Relaxed structures: Pnma Sb2Se3(100) on P4/nmm BiOCl(001)

1 cell of Sb2Se3(100) on 3 of BiOCl(001), with [010] along [100]; the film is strained by +0.4% and −2.5% in the plane and +1.1% along its normal. The learned potential PET-MAD placed the film on the substrate, for up to three pairs of terminations. DFT then relaxed up to 6 Å on each side of the interface, with the rest of the substrate held and the rest of the film rigid, and the same atoms of each slab alone.

The interface (18 Bi, 18 Cl, 18 O, 16 Sb and 24 Se atoms), relaxed in r2SCAN+rVV10:
94
Lattice="3.8929 0 0 0 11.6787 0 0 0 60.48" pbc="T T F"
Cl 1.946 0.004 7.372
Cl 1.946 3.897 7.372
Cl 1.946 7.79 7.372
Bi 3.888 1.946 8.748
Bi 3.888 5.839 8.748
Bi 3.888 9.732 8.748
O 3.892 0.004 10.002
O 1.945 1.949 10
O 3.892 3.897 10.002
O 1.945 5.842 10
O 3.892 7.79 10.002
O 1.945 9.735 10
Bi 1.944 0.005 11.25
Bi 1.944 3.898 11.25
Bi 1.944 7.79 11.25
Cl 0 1.946 12.59
Cl 0 5.839 12.59
Cl 0 9.732 12.59
Cl 1.946 0 14.765
Cl 1.946 3.893 14.765
Cl 1.946 7.786 14.765
Bi 0 1.946 16.095
Bi 0 5.839 16.095
Bi 0 9.732 16.095
O 0 0 17.353
O 1.946 1.946 17.353
O 0 3.893 17.353
O 1.946 5.839 17.353
O 0 7.786 17.353
O 1.946 9.732 17.353
Bi 1.946 0 18.611
Bi 1.946 3.893 18.611
Bi 1.946 7.786 18.611
Cl 0 1.946 19.942
Cl 0 5.839 19.942
Cl 0 9.732 19.942
Cl 1.946 0 22.116
Cl 1.946 3.893 22.116
Cl 1.946 7.786 22.116
Bi 3.892 5.839 23.425
Bi 3.892 9.734 23.445
Bi 3.892 1.941 23.455
O 3.89 0.001 24.707
O 1.945 1.948 24.707
O 3.891 3.899 24.695
O 1.946 5.834 24.684
O 3.891 7.776 24.684
O 1.945 9.728 24.692
Bi 1.945 3.91 25.931
Bi 1.945 7.779 25.934
Bi 1.944 11.662 25.96
Cl 3.89 9.697 27.232
Cl 3.89 1.976 27.303
Cl 3.891 5.834 27.341
Se 1.927 11.335 29.733
Se 3.87 8.205 30.537
Sb 3.873 1.341 30.598
Se 1.926 3.502 31.743
Sb 1.924 9.4 31.858
Sb 3.871 5.637 32.692
Se 3.872 0.417 33.005
Se 1.925 7.19 33.804
Sb 1.925 2.344 34.067
Se 3.872 4.231 34.909
Se 1.921 10.032 35.794
Sb 3.87 8.213 36.597
Se 3.869 1.335 36.779
Se 1.925 6.252 37.703
Sb 1.923 11.605 37.962
Sb 3.87 3.922 38.721
Se 3.868 9.287 38.975
Se 1.925 2.542 39.92
Sb 1.926 7.311 40.091
Se 3.87 5.502 40.894
Se 1.925 11.348 41.858
Sb 3.871 1.485 42.669
Se 3.869 8.366 42.843
Se 1.921 3.449 43.777
Sb 1.921 9.77 44.023
Sb 3.868 5.773 44.792
Se 3.87 0.408 45.047
Se 1.92 7.163 45.975
Sb 1.92 2.38 46.156
Se 3.867 4.195 46.96
Se 1.921 10.032 47.925
Sb 3.866 8.184 48.768
Se 3.865 1.36 48.986
Se 1.929 6.262 49.87
Sb 1.919 11.531 50.097
Sb 3.868 3.68 51.053
Se 3.871 9.323 51.093
Se 1.922 2.417 52.316
Sb 1.922 7.232 52.253
Se 3.869 5.508 53.135

The strained slab of Pnma Sb2Se3(100) alone (16 Sb and 24 Se atoms), relaxed in r2SCAN+rVV10:
40
Lattice="3.8929 0 0 0 11.6787 0 0 0 38.4" pbc="T T F"
Se 1.913 11.302 7.492
Se 3.86 8.228 8.289
Sb 3.859 1.342 8.358
Se 1.913 3.433 9.513
Sb 1.913 9.476 9.565
Sb 3.859 5.659 10.497
Se 3.86 0.393 10.743
Se 1.913 7.167 11.597
Sb 1.912 2.318 11.847
Se 3.859 4.189 12.682
Se 1.91 9.99 13.595
Sb 3.859 8.171 14.397
Se 3.858 1.293 14.58
Se 1.914 6.21 15.503
Sb 1.912 11.563 15.763
Sb 3.859 3.88 16.521
Se 3.857 9.245 16.775
Se 1.914 2.5 17.72
Sb 1.915 7.268 17.892
Se 3.86 5.459 18.694
Se 1.914 11.306 19.659
Sb 3.86 1.443 20.47
Se 3.858 8.324 20.644
Se 1.91 3.406 21.578
Sb 1.91 9.728 21.823
Sb 3.857 5.731 22.592
Se 3.859 0.365 22.848
Se 1.909 7.121 23.775
Sb 1.909 2.338 23.957
Se 3.856 4.153 24.761
Se 1.91 9.99 25.725
Sb 3.855 8.141 26.569
Se 3.854 1.317 26.786
Se 1.918 6.219 27.67
Sb 1.908 11.489 27.898
Sb 3.857 3.638 28.853
Se 3.86 9.281 28.894
Se 1.911 2.374 30.117
Sb 1.911 7.189 30.054
Se 3.858 5.465 30.935
